Relaxed structures from a DFT study of these cases, among others:
- a top Ga atom (originally bonded to 5 F) carrying 1 acac (the surface has 1 F fewer) on GaF3(01-12) at its fivefold site
- the reaction Ga* + 3 F* → Ga vacancy + GaF3(g) at a top Ga atom (originally bonded to 5 F) on GaF3(01-12) at its fivefold site
- the reaction Ga(acac)* + 2 F* → Ga vacancy + GaF2(acac)(g) at a top Ga atom (originally bonded to 5 F) on GaF3(01-12) at its fivefold site
- the reaction Ga* + F* + Hacac(g) → Ga(acac)* + HF(g) at a top Ga atom (originally bonded to 5 F) on GaF3(01-12) at its fivefold site
- the reaction Ga* + 3 F* + Sn(acac)2(g) → Ga vacancy + GaF2(acac)(g) + SnF(acac)(g) at a top Ga atom (originally bonded to 5 F) on GaF3(01-12) at its fivefold site
- the etch reaction GaF3(s) + Hacac(g) → GaF2(acac)(g) + HF(g) of bulk GaF3 (R-3c)
- the reaction Ga* + 3 F* + Hacac(g) → Ga vacancy + GaF2(acac)(g) + HF(g) at a top Ga atom (originally bonded to 5 F) on GaF3(01-12) at its fivefold site
- the vacancy left by removing a top Ga atom (originally bonded to 5 F) and 3 F on GaF3(01-12) at its fivefold site

They can include metastable forms and reference structures, such as a clean host or a free molecule. Learned potentials proposed many of the starting structures, and made any amorphous part.

A slab (C5F143Ga48H7O2), relaxed in r2SCAN+rVV10 with the first 56 atoms held:
205
Lattice="14.2072 0 0 0.9766 14.1736 0 0 0 30" pbc="T T F"
F 6.819 0.623 6
F 13.922 0.623 6
F 3.511 4.167 6.001
F 10.614 4.166 6
F 7.306 7.71 6
F 14.411 7.71 6
F 3.999 11.253 6
F 11.103 11.253 6
F 2.131 0.551 7.268
F 9.235 0.551 7.268
F 4.355 1.89 7.332
F 11.459 1.89 7.331
F 5.927 4.095 7.269
F 13.031 4.095 7.268
F 1.047 5.433 7.332
F 8.151 5.433 7.331
F 2.62 7.638 7.269
F 9.723 7.638 7.268
F 4.843 8.977 7.332
F 11.947 8.977 7.331
F 6.415 11.182 7.269
F 13.519 11.181 7.269
F 1.536 12.52 7.332
F 8.639 12.52 7.331
Ga 0.254 0.226 7.605
Ga 7.357 0.226 7.605
Ga 4.05 3.77 7.606
Ga 11.153 3.77 7.605
Ga 0.742 7.313 7.606
Ga 7.846 7.313 7.605
Ga 4.538 10.857 7.606
Ga 11.642 10.857 7.605
Ga 3.792 0.278 8.02
Ga 10.896 0.278 8.02
Ga 0.484 3.821 8.02
Ga 7.588 3.821 8.02
Ga 4.28 7.365 8.02
Ga 11.384 7.365 8.02
Ga 0.973 10.908 8.02
Ga 8.076 10.908 8.02
F 7.137 2.047 8.249
F 14.241 2.047 8.249
F 2.252 3.317 8.225
F 9.355 3.317 8.225
F 3.829 5.591 8.25
F 10.933 5.591 8.249
F 6.048 6.86 8.226
F 13.151 6.86 8.225
F 7.626 9.134 8.249
F 14.729 9.134 8.25
F 2.74 10.403 8.226
F 9.844 10.403 8.225
F 4.318 12.678 8.249
F 11.421 12.678 8.249
F 6.536 13.947 8.225
F 13.639 13.947 8.225
F 4.577 3.438 9.461
F 11.671 3.445 9.465
F 1.235 7.017 9.497
F 8.378 6.989 9.462
F 5.068 10.535 9.46
F 12.16 10.537 9.469
F 1.751 14.071 9.462
F 8.855 14.078 9.467
F 3.418 0.878 9.711
F 10.518 0.876 9.711
F 7.216 4.422 9.711
F 14.313 4.413 9.708
F 3.923 7.972 9.708
F 11.028 7.968 9.714
F 7.704 11.514 9.71
F 14.801 11.498 9.713
F 6.271 7.976 10.847
F 2.949 11.513 10.844
F 5.768 0.884 10.862
F 12.867 0.886 10.859
F 1.012 2.23 10.858
F 8.116 2.244 10.88
F 2.465 4.414 10.852
F 9.564 4.428 10.862
F 4.835 5.774 10.854
F 11.912 5.787 10.877
F 13.373 7.984 10.931
F 1.503 9.321 10.922
F 8.611 9.336 10.868
F 10.051 11.523 10.862
F 5.297 12.873 10.875
F 12.397 12.875 10.881
Ga 0.466 0.462 11.213
Ga 7.572 0.468 11.218
Ga 4.269 4.012 11.208
Ga 11.371 4.011 11.216
Ga 8.068 7.557 11.21
Ga 4.749 11.093 11.208
Ga 11.855 11.098 11.222
Ga 0.971 7.542 11.298
Ga 4.023 0.472 11.478
Ga 11.127 0.475 11.481
Ga 0.719 4.002 11.471
Ga 7.822 4.02 11.48
Ga 4.529 7.549 11.475
Ga 11.623 7.563 11.486
Ga 1.205 11.099 11.478
Ga 8.31 11.105 11.479
F 2.215 0.053 11.83
F 9.317 0.056 11.834
F 3.741 2.301 11.84
F 10.831 2.302 11.84
F 6.015 3.596 11.832
F 13.112 3.579 11.82
F 0.409 5.813 11.834
F 7.536 5.848 11.841
F 2.739 7.082 11.791
F 9.811 7.146 11.828
F 4.235 9.383 11.831
F 11.313 9.394 11.844
F 6.501 10.688 11.826
F 13.599 10.692 11.84
F 0.908 12.933 11.829
F 8.018 12.933 11.847
F 0.09 1.094 12.985
F 7.199 1.104 12.992
F 10.993 4.644 12.987
F 3.9 4.652 12.981
F 7.719 8.208 12.979
F 4.376 11.739 12.976
F 11.47 11.742 12.991
F 0.695 8.102 13.088
F 4.564 0.134 13.237
F 11.658 0.135 13.243
F 1.262 3.602 13.212
F 8.352 3.672 13.24
F 5.111 7.192 13.205
F 12.117 7.215 13.247
F 1.764 10.822 13.227
F 8.846 10.769 13.242
F 1.573 5.904 14.328
F 3.066 8.196 14.259
F 2.476 1.032 14.445
F 13.375 4.552 14.426
F 6.751 11.661 14.432
F 9.57 1.025 14.459
F 4.851 2.446 14.487
F 11.949 2.439 14.487
F 6.27 4.566 14.468
F 8.646 5.979 14.47
F 5.352 9.529 14.469
F 12.415 9.54 14.491
F 13.842 11.702 14.457
F 2.034 13.088 14.512
F 9.123 13.073 14.52
F 10.068 8.098 14.553
Ga 0.669 0.713 14.676
Ga 7.768 0.704 14.681
Ga 11.575 4.241 14.672
Ga 4.467 4.251 14.667
Ga 8.253 7.776 14.67
Ga 4.949 11.328 14.657
Ga 12.046 11.335 14.677
Ga 1.289 7.711 14.858
Ga 0.986 4.241 15.041
Ga 4.268 0.681 15.089
Ga 11.374 0.679 15.099
Ga 8.076 4.223 15.095
Ga 4.71 7.784 15.061
Ga 11.907 7.752 15.106
Ga 1.438 11.313 15.081
Ga 8.54 11.302 15.097
F 6.594 7.321 15.323
F 13.721 7.281 15.318
F 0.941 9.517 15.332
F 6.125 0.258 15.382
F 13.232 0.263 15.384
F 0.53 2.385 15.434
F 2.842 3.801 15.39
F 9.926 3.787 15.372
F 4.329 5.94 15.438
F 8.084 9.449 15.436
F 3.32 10.87 15.385
F 10.397 10.892 15.393
F 4.8 12.998 15.43
F 11.884 13.007 15.448
F 7.618 2.376 15.45
F 11.42 5.896 15.459
O 2.206 7.423 16.457
F 3.911 1.22 16.708
F 11.012 1.236 16.71
F 0.611 4.779 16.664
F 7.723 4.798 16.705
F 11.637 8.293 16.747
F 1.127 11.843 16.718
F 8.128 11.816 16.714
O 4.743 8.471 16.769
C 2.016 7.68 17.697
H 14.206 8.317 17.773
H 14.444 6.598 18.022
C 4.369 8.404 18.004
C 0.647 7.582 18.26
C 3.115 8.04 18.484
H 5.877 9.775 18.613
H 6.226 8.091 18.953
C 5.43 8.842 18.959
H 0.633 7.756 19.333
H 2.957 8.14 19.547
H 5.059 8.959 19.973

A slab (C5F143Ga48H7O2), relaxed in r2SCAN+rVV10 with the first 56 atoms held:
205
Lattice="14.2072 0 0 0.9766 14.1736 0 0 0 30" pbc="T T F"
F 6.819 0.623 6
F 13.922 0.623 6
F 3.511 4.167 6.001
F 10.614 4.166 6
F 7.306 7.71 6
F 14.411 7.71 6
F 3.999 11.253 6
F 11.103 11.253 6
F 2.131 0.551 7.268
F 9.235 0.551 7.268
F 4.355 1.89 7.332
F 11.459 1.89 7.331
F 5.927 4.095 7.269
F 13.031 4.095 7.268
F 1.047 5.433 7.332
F 8.151 5.433 7.331
F 2.62 7.638 7.269
F 9.723 7.638 7.268
F 4.843 8.977 7.332
F 11.947 8.977 7.331
F 6.415 11.182 7.269
F 13.519 11.181 7.269
F 1.536 12.52 7.332
F 8.639 12.52 7.331
Ga 0.254 0.226 7.605
Ga 7.357 0.226 7.605
Ga 4.05 3.77 7.606
Ga 11.153 3.77 7.605
Ga 0.742 7.313 7.606
Ga 7.846 7.313 7.605
Ga 4.538 10.857 7.606
Ga 11.642 10.857 7.605
Ga 3.792 0.278 8.02
Ga 10.896 0.278 8.02
Ga 0.484 3.821 8.02
Ga 7.588 3.821 8.02
Ga 4.28 7.365 8.02
Ga 11.384 7.365 8.02
Ga 0.973 10.908 8.02
Ga 8.076 10.908 8.02
F 7.137 2.047 8.249
F 14.241 2.047 8.249
F 2.252 3.317 8.225
F 9.355 3.317 8.225
F 3.829 5.591 8.25
F 10.933 5.591 8.249
F 6.048 6.86 8.226
F 13.151 6.86 8.225
F 7.626 9.134 8.249
F 14.729 9.134 8.25
F 2.74 10.403 8.226
F 9.844 10.403 8.225
F 4.318 12.678 8.249
F 11.421 12.678 8.249
F 6.536 13.947 8.225
F 13.639 13.947 8.225
F 4.577 3.438 9.461
F 11.671 3.445 9.465
F 1.235 7.018 9.497
F 8.378 6.989 9.461
F 5.068 10.535 9.46
F 12.16 10.537 9.469
F 1.751 14.071 9.462
F 8.855 14.078 9.467
F 3.418 0.878 9.711
F 10.518 0.876 9.711
F 7.216 4.421 9.711
F 14.313 4.414 9.708
F 3.923 7.972 9.707
F 11.028 7.968 9.714
F 7.705 11.514 9.71
F 14.801 11.498 9.713
F 6.272 7.976 10.846
F 2.949 11.514 10.845
F 5.768 0.884 10.863
F 12.867 0.885 10.858
F 1.012 2.23 10.858
F 8.115 2.243 10.879
F 2.465 4.414 10.851
F 9.565 4.428 10.862
F 4.835 5.774 10.854
F 11.912 5.787 10.878
F 13.373 7.984 10.932
F 1.503 9.321 10.922
F 8.611 9.336 10.868
F 10.051 11.523 10.862
F 5.297 12.873 10.875
F 12.397 12.875 10.881
Ga 0.466 0.462 11.213
Ga 7.572 0.467 11.218
Ga 4.269 4.012 11.208
Ga 11.371 4.011 11.216
Ga 8.068 7.557 11.209
Ga 4.749 11.093 11.209
Ga 11.855 11.097 11.222
Ga 0.971 7.542 11.3
Ga 4.023 0.472 11.478
Ga 11.127 0.475 11.481
Ga 0.72 4.002 11.471
Ga 7.822 4.019 11.48
Ga 4.529 7.549 11.474
Ga 11.624 7.563 11.487
Ga 1.205 11.099 11.478
Ga 8.31 11.105 11.479
F 2.215 0.053 11.83
F 9.317 0.056 11.834
F 3.74 2.302 11.84
F 10.831 2.301 11.841
F 6.015 3.596 11.832
F 13.113 3.579 11.82
F 0.41 5.812 11.835
F 7.537 5.848 11.84
F 2.739 7.082 11.791
F 9.811 7.145 11.829
F 4.235 9.383 11.831
F 11.313 9.394 11.844
F 6.501 10.689 11.827
F 13.599 10.692 11.84
F 0.908 12.933 11.828
F 8.019 12.933 11.847
F 0.089 1.095 12.984
F 7.2 1.102 12.993
F 10.994 4.643 12.987
F 3.901 4.652 12.98
F 7.719 8.208 12.978
F 4.376 11.74 12.976
F 11.469 11.741 12.991
F 0.694 8.103 13.089
F 4.563 0.135 13.237
F 11.658 0.135 13.243
F 1.263 3.602 13.211
F 8.353 3.67 13.24
F 5.112 7.191 13.204
F 12.117 7.214 13.248
F 1.764 10.82 13.227
F 8.845 10.771 13.243
F 1.573 5.905 14.328
F 3.066 8.196 14.256
F 2.475 1.034 14.446
F 13.376 4.551 14.424
F 6.752 11.663 14.439
F 9.57 1.024 14.458
F 4.851 2.446 14.486
F 11.949 2.438 14.488
F 6.271 4.564 14.467
F 8.646 5.976 14.464
F 5.352 9.53 14.46
F 12.416 9.539 14.492
F 13.841 11.701 14.452
F 2.034 13.088 14.505
F 9.122 13.072 14.529
F 10.068 8.094 14.554
Ga 0.668 0.713 14.675
Ga 7.768 0.704 14.682
Ga 11.576 4.24 14.672
Ga 4.468 4.251 14.667
Ga 8.254 7.773 14.668
Ga 4.949 11.328 14.658
Ga 12.046 11.334 14.676
Ga 1.291 7.712 14.859
Ga 0.986 4.241 15.04
Ga 4.267 0.682 15.09
Ga 11.374 0.677 15.099
Ga 8.077 4.222 15.094
Ga 4.712 7.785 15.058
Ga 11.908 7.75 15.108
Ga 1.438 11.315 15.079
Ga 8.54 11.299 15.1
F 6.595 7.319 15.323
F 13.723 7.282 15.322
F 0.943 9.518 15.336
F 6.124 0.258 15.383
F 13.232 0.262 15.383
F 0.529 2.385 15.433
F 2.843 3.802 15.389
F 9.926 3.786 15.372
F 4.332 5.941 15.437
F 8.083 9.446 15.432
F 3.319 10.872 15.385
F 10.397 10.889 15.393
F 4.799 12.999 15.43
F 11.884 13.005 15.448
F 7.619 2.376 15.451
F 11.422 5.895 15.461
O 2.214 7.424 16.455
F 3.91 1.222 16.708
F 11.012 1.233 16.71
F 0.612 4.78 16.664
F 7.725 4.802 16.703
F 11.636 8.293 16.748
F 8.128 11.801 16.721
F 1.124 11.854 16.712
O 4.741 8.485 16.759
C 2.032 7.663 17.7
H 14.217 8.285 17.776
H 14.472 6.57 18.042
C 4.381 8.397 17.998
C 0.666 7.561 18.27
C 3.137 8.012 18.484
H 5.837 9.813 18.626
H 6.276 8.138 18.892
C 5.444 8.846 18.946
H 0.655 7.743 19.34
H 2.987 8.095 19.55
H 5.093 8.91 19.972

A slab (C5F143Ga48H7O2), relaxed in r2SCAN+rVV10 with the first 56 atoms held:
205
Lattice="14.2072 0 0 0.9766 14.1736 0 0 0 30" pbc="T T F"
F 6.819 0.623 6
F 13.922 0.623 6
F 3.511 4.167 6.001
F 10.614 4.166 6
F 7.306 7.71 6
F 14.411 7.71 6
F 3.999 11.253 6
F 11.103 11.253 6
F 2.131 0.551 7.268
F 9.235 0.551 7.268
F 4.355 1.89 7.332
F 11.459 1.89 7.331
F 5.927 4.095 7.269
F 13.031 4.095 7.268
F 1.047 5.433 7.332
F 8.151 5.433 7.331
F 2.62 7.638 7.269
F 9.723 7.638 7.268
F 4.843 8.977 7.332
F 11.947 8.977 7.331
F 6.415 11.182 7.269
F 13.519 11.181 7.269
F 1.536 12.52 7.332
F 8.639 12.52 7.331
Ga 0.254 0.226 7.605
Ga 7.357 0.226 7.605
Ga 4.05 3.77 7.606
Ga 11.153 3.77 7.605
Ga 0.742 7.313 7.606
Ga 7.846 7.313 7.605
Ga 4.538 10.857 7.606
Ga 11.642 10.857 7.605
Ga 3.792 0.278 8.02
Ga 10.896 0.278 8.02
Ga 0.484 3.821 8.02
Ga 7.588 3.821 8.02
Ga 4.28 7.365 8.02
Ga 11.384 7.365 8.02
Ga 0.973 10.908 8.02
Ga 8.076 10.908 8.02
F 7.137 2.047 8.249
F 14.241 2.047 8.249
F 2.252 3.317 8.225
F 9.355 3.317 8.225
F 3.829 5.591 8.25
F 10.933 5.591 8.249
F 6.048 6.86 8.226
F 13.151 6.86 8.225
F 7.626 9.134 8.249
F 14.729 9.134 8.25
F 2.74 10.403 8.226
F 9.844 10.403 8.225
F 4.318 12.678 8.249
F 11.421 12.678 8.249
F 6.536 13.947 8.225
F 13.639 13.947 8.225
F 4.577 3.439 9.461
F 11.672 3.445 9.464
F 1.236 7.018 9.497
F 8.377 6.989 9.462
F 5.067 10.534 9.46
F 12.16 10.537 9.469
F 1.752 14.071 9.462
F 8.855 14.078 9.467
F 3.417 0.878 9.711
F 10.519 0.877 9.711
F 7.216 4.422 9.711
F 14.313 4.415 9.707
F 3.925 7.97 9.709
F 11.028 7.968 9.714
F 7.703 11.514 9.709
F 14.801 11.498 9.712
F 6.271 7.976 10.85
F 2.95 11.513 10.846
F 5.768 0.884 10.861
F 12.867 0.886 10.858
F 1.012 2.231 10.856
F 8.116 2.243 10.878
F 2.465 4.415 10.851
F 9.565 4.428 10.861
F 4.835 5.775 10.857
F 11.912 5.787 10.877
F 13.373 7.984 10.931
F 1.503 9.321 10.922
F 8.61 9.336 10.868
F 10.05 11.523 10.861
F 5.296 12.872 10.876
F 12.397 12.875 10.88
Ga 0.466 0.463 11.212
Ga 7.572 0.468 11.218
Ga 4.269 4.012 11.209
Ga 11.371 4.011 11.215
Ga 8.068 7.557 11.211
Ga 4.75 11.092 11.209
Ga 11.855 11.097 11.221
Ga 0.971 7.542 11.299
Ga 4.023 0.472 11.478
Ga 11.127 0.475 11.481
Ga 0.72 4.002 11.469
Ga 7.822 4.019 11.479
Ga 4.53 7.549 11.478
Ga 11.623 7.563 11.487
Ga 1.205 11.099 11.478
Ga 8.309 11.105 11.478
F 2.215 0.054 11.83
F 9.318 0.056 11.833
F 3.741 2.302 11.84
F 10.831 2.302 11.84
F 6.016 3.595 11.832
F 13.113 3.58 11.82
F 0.41 5.813 11.834
F 7.537 5.848 11.841
F 2.739 7.084 11.794
F 9.811 7.145 11.829
F 4.236 9.383 11.834
F 11.313 9.394 11.844
F 6.501 10.688 11.827
F 13.599 10.692 11.839
F 0.908 12.933 11.828
F 8.018 12.933 11.845
F 0.091 1.096 12.983
F 7.201 1.104 12.991
F 10.993 4.644 12.987
F 3.901 4.652 12.981
F 7.717 8.207 12.98
F 4.378 11.735 12.978
F 11.469 11.741 12.99
F 0.692 8.105 13.089
F 4.565 0.134 13.236
F 11.659 0.135 13.242
F 1.264 3.602 13.209
F 8.354 3.671 13.238
F 5.11 7.195 13.212
F 12.117 7.215 13.248
F 1.765 10.819 13.226
F 8.844 10.768 13.24
F 1.569 5.906 14.328
F 3.064 8.194 14.267
F 2.479 1.035 14.448
F 13.376 4.552 14.424
F 6.749 11.658 14.441
F 13.841 11.702 14.447
F 9.573 1.024 14.461
F 4.855 2.444 14.482
F 11.952 2.438 14.487
F 6.272 4.565 14.467
F 8.644 5.978 14.47
F 10.066 8.096 14.549
F 5.349 9.528 14.492
F 12.417 9.539 14.493
F 2.037 13.088 14.5
F 9.126 13.072 14.507
Ga 0.671 0.712 14.673
Ga 7.771 0.701 14.679
Ga 4.47 4.248 14.666
Ga 11.576 4.24 14.67
Ga 8.252 7.776 14.671
Ga 4.946 11.329 14.662
Ga 12.048 11.335 14.675
Ga 1.284 7.714 14.859
Ga 0.987 4.239 15.036
Ga 4.272 0.682 15.088
Ga 11.377 0.677 15.099
Ga 8.078 4.22 15.093
Ga 4.709 7.78 15.071
Ga 11.904 7.752 15.107
Ga 1.437 11.317 15.078
Ga 8.544 11.303 15.094
F 6.596 7.323 15.334
F 13.717 7.283 15.324
F 0.94 9.521 15.336
F 6.128 0.252 15.379
F 13.235 0.26 15.38
F 0.529 2.384 15.431
F 7.619 2.373 15.447
F 2.843 3.798 15.385
F 9.927 3.784 15.37
F 4.332 5.933 15.442
F 8.087 9.451 15.438
F 3.315 10.876 15.388
F 10.399 10.889 15.389
F 4.797 13.002 15.429
F 11.887 13.005 15.448
F 11.42 5.894 15.46
O 2.195 7.416 16.457
F 3.923 1.224 16.707
F 11.02 1.233 16.711
F 0.614 4.772 16.662
F 7.728 4.792 16.704
F 11.626 8.292 16.747
F 8.147 11.834 16.708
F 1.117 11.863 16.707
O 4.715 8.445 16.786
C 2.021 7.588 17.712
H 14.227 8.258 17.834
H 14.435 6.525 18.006
C 4.385 8.255 18.024
C 0.657 7.491 18.284
C 3.142 7.863 18.505
H 6.318 7.922 18.802
H 5.838 9.607 18.784
C 5.477 8.597 18.983
H 0.656 7.614 19.363
H 3.01 7.869 19.576
H 5.162 8.513 20.019

A slab (C5F143Ga48H7O2), relaxed in r2SCAN+rVV10 with the first 56 atoms held:
205
Lattice="14.2072 0 0 0.9766 14.1736 0 0 0 30" pbc="T T F"
F 6.819 0.623 6
F 13.922 0.623 6
F 3.511 4.167 6.001
F 10.614 4.166 6
F 7.306 7.71 6
F 14.411 7.71 6
F 3.999 11.253 6
F 11.103 11.253 6
F 2.131 0.551 7.268
F 9.235 0.551 7.268
F 4.355 1.89 7.332
F 11.459 1.89 7.331
F 5.927 4.095 7.269
F 13.031 4.095 7.268
F 1.047 5.433 7.332
F 8.151 5.433 7.331
F 2.62 7.638 7.269
F 9.723 7.638 7.268
F 4.843 8.977 7.332
F 11.947 8.977 7.331
F 6.415 11.182 7.269
F 13.519 11.181 7.269
F 1.536 12.52 7.332
F 8.639 12.52 7.331
Ga 0.254 0.226 7.605
Ga 7.357 0.226 7.605
Ga 4.05 3.77 7.606
Ga 11.153 3.77 7.605
Ga 0.742 7.313 7.606
Ga 7.846 7.313 7.605
Ga 4.538 10.857 7.606
Ga 11.642 10.857 7.605
Ga 3.792 0.278 8.02
Ga 10.896 0.278 8.02
Ga 0.484 3.821 8.02
Ga 7.588 3.821 8.02
Ga 4.28 7.365 8.02
Ga 11.384 7.365 8.02
Ga 0.973 10.908 8.02
Ga 8.076 10.908 8.02
F 7.137 2.047 8.249
F 14.241 2.047 8.249
F 2.252 3.317 8.225
F 9.355 3.317 8.225
F 3.829 5.591 8.25
F 10.933 5.591 8.249
F 6.048 6.86 8.226
F 13.151 6.86 8.225
F 7.626 9.134 8.249
F 14.729 9.134 8.25
F 2.74 10.403 8.226
F 9.844 10.403 8.225
F 4.318 12.678 8.249
F 11.421 12.678 8.249
F 6.536 13.947 8.225
F 13.639 13.947 8.225
F 4.576 3.443 9.462
F 11.673 3.441 9.461
F 1.23 7.026 9.508
F 8.374 6.99 9.461
F 5.064 10.536 9.464
F 12.163 10.534 9.468
F 1.754 14.068 9.46
F 8.856 14.076 9.466
F 3.422 0.879 9.71
F 10.516 0.877 9.709
F 7.216 4.422 9.71
F 14.316 4.421 9.707
F 3.914 7.97 9.709
F 11.026 7.978 9.708
F 7.706 11.511 9.711
F 14.807 11.489 9.717
F 12.869 0.879 10.847
F 1.012 2.236 10.848
F 6.265 7.977 10.845
F 5.772 0.885 10.862
F 8.118 2.242 10.875
F 2.465 4.424 10.85
F 9.564 4.425 10.856
F 4.828 5.781 10.861
F 11.909 5.786 10.859
F 13.375 7.991 10.942
F 1.504 9.318 10.93
F 8.61 9.333 10.87
F 2.948 11.51 10.872
F 10.055 11.522 10.862
F 5.299 12.874 10.871
F 12.398 12.87 10.873
Ga 0.469 0.464 11.209
Ga 7.575 0.467 11.217
Ga 4.267 4.013 11.211
Ga 11.371 4.009 11.21
Ga 8.062 7.556 11.21
Ga 4.757 11.096 11.215
Ga 11.857 11.094 11.22
Ga 0.967 7.548 11.321
Ga 4.027 0.474 11.48
Ga 11.131 0.471 11.475
Ga 0.721 4.007 11.471
Ga 7.822 4.017 11.479
Ga 4.523 7.555 11.474
Ga 11.618 7.56 11.47
Ga 1.205 11.093 11.489
Ga 8.315 11.103 11.48
F 2.218 0.056 11.824
F 9.322 0.053 11.831
F 3.739 2.302 11.837
F 10.837 2.297 11.836
F 6.016 3.595 11.828
F 13.114 3.585 11.814
F 0.407 5.824 11.843
F 7.533 5.846 11.839
F 2.733 7.1 11.819
F 9.808 7.137 11.813
F 4.234 9.387 11.834
F 11.313 9.389 11.841
F 6.508 10.688 11.831
F 13.6 10.687 11.843
F 0.908 12.924 11.822
F 8.022 12.932 11.844
F 0.092 1.112 12.966
F 7.213 1.102 12.991
F 10.992 4.637 12.979
F 3.903 4.65 12.979
F 7.703 8.198 12.978
F 4.399 11.743 12.981
F 11.492 11.736 12.992
F 0.692 8.148 13.132
F 4.574 0.137 13.236
F 11.667 0.123 13.232
F 1.264 3.614 13.208
F 8.358 3.673 13.236
F 5.096 7.215 13.214
F 12.131 7.184 13.217
F 8.86 10.764 13.238
F 1.731 10.727 13.252
F 1.52 5.92 14.337
F 3.027 8.208 14.349
F 2.053 13.085 14.306
F 13.368 4.547 14.425
F 10.066 8.103 14.439
F 5.405 9.544 14.444
F 13.885 11.717 14.445
F 2.496 1.027 14.456
F 9.59 1.021 14.472
F 11.96 2.422 14.471
F 4.856 2.45 14.485
F 6.278 4.565 14.465
F 8.653 5.978 14.48
F 12.443 9.519 14.455
F 6.79 11.681 14.465
F 9.156 13.069 14.49
Ga 0.691 0.69 14.645
Ga 7.786 0.693 14.677
Ga 11.575 4.221 14.663
Ga 4.47 4.256 14.67
Ga 8.261 7.778 14.667
Ga 4.988 11.329 14.661
Ga 12.088 11.319 14.669
Ga 1.271 7.742 14.898
Ga 0.981 4.239 15.048
Ga 4.287 0.682 15.095
Ga 11.399 0.667 15.087
Ga 8.079 4.216 15.094
Ga 11.868 7.726 15.051
Ga 4.754 7.799 15.059
Ga 8.584 11.301 15.096
Ga 1.498 11.357 15.06
F 13.676 7.292 15.32
F 3.343 10.848 15.331
F 6.142 0.241 15.374
F 13.258 0.227 15.353
F 0.532 2.364 15.4
F 7.624 2.364 15.44
F 2.837 3.807 15.384
F 9.931 3.762 15.363
F 4.328 5.943 15.41
F 11.393 5.885 15.431
F 6.621 7.336 15.358
F 8.128 9.453 15.438
F 10.442 10.869 15.379
F 4.806 12.999 15.429
F 11.913 12.993 15.441
O 0.875 9.573 15.706
O 1.985 7.185 16.547
F 1.423 12.189 16.614
F 3.941 1.236 16.711
F 11.074 1.204 16.713
F 0.578 4.706 16.686
F 7.739 4.77 16.71
F 11.488 8.277 16.675
F 4.507 8.395 16.687
F 8.25 11.847 16.717
H 13.625 11.509 16.821
C 14.536 9.547 16.946
H 12.504 10.072 16.971
C 13.46 10.53 17.266
C 1.59 7.548 17.692
C 0.684 8.62 17.884
H 13.39 10.684 18.341
H 1.809 5.723 18.694
C 2.117 6.764 18.832
H 3.208 6.787 18.779
H 14.442 8.719 18.861
H 1.779 7.138 19.794
